Relaxed structures from a DFT study of the aqueous equilibrium [Cu(CN)3]²⁻ + CN⁻ ⇌ [Cu(CN)4]³⁻; ligand, in any protonation state: cyanide

They can include metastable forms and fragments. Learned potentials proposed many of the starting structures.

A dissolved species (4 C, 1 Cu and 4 N atoms, charge -3, singlet), relaxed in B3LYP-D4 in a continuum of water:
9
pbc="F F F"
Cu -0.001 -0.002 -0.002
C -1.379 -0.055 1.489
N -2.175 -0.084 2.355
C 0.495 -1.897 -0.535
N 0.784 -2.995 -0.841
C -0.777 0.978 -1.603
N -1.228 1.546 -2.529
C 1.659 0.973 0.645
N 2.622 1.536 1.02

A dissolved species with 12 outer waters (4 C, 1 Cu, 24 H, 4 N and 12 O atoms, charge -3, singlet), relaxed in B3LYP-D4 in a continuum of water:
45
pbc="F F F"
Cu 0.832 -0.75 -0.776
C -0.692 -1.058 0.513
N -1.548 -1.155 1.313
C 1.871 -2.451 -1.065
N 2.476 -3.444 -1.233
C 0.112 -0.077 -2.533
N -0.317 0.324 -3.551
C 1.996 0.661 0.076
N 2.604 1.493 0.639
O -1.262 1.332 2.998
H -1.333 0.565 2.397
H -0.292 1.426 3.17
O -2.337 2.488 -3.691
H -1.665 1.785 -3.592
H -2.596 2.429 -4.637
O -0.732 0.42 -6.306
H -0.896 -0.491 -6.595
H -0.581 0.358 -5.328
O 1.446 1.518 3.412
H 1.823 1.427 2.514
H 1.794 2.386 3.725
O 3.877 3.75 1.637
H 4.823 3.55 1.71
H 3.466 2.926 1.265
O 3.543 -5.105 -3.294
H 3.448 -6.014 -2.971
H 3.171 -4.549 -2.572
O -2.772 0.42 5.064
H -2.199 0.829 4.364
H -3.49 1.054 5.204
O 3.746 -5.532 0.252
H 4.399 -5.919 -0.351
H 3.322 -4.818 -0.276
O -5.933 -1.064 2.192
H -5.757 -0.484 1.436
H -5.038 -1.254 2.574
O -2.854 2.145 -6.453
H -3.669 1.643 -6.607
H -2.129 1.471 -6.484
O 2.585 3.98 4.041
H 3.126 3.953 3.21
H 3.228 3.905 4.762
O -3.49 -1.638 3.29
H -2.81 -1.486 2.589
H -3.296 -0.951 3.968
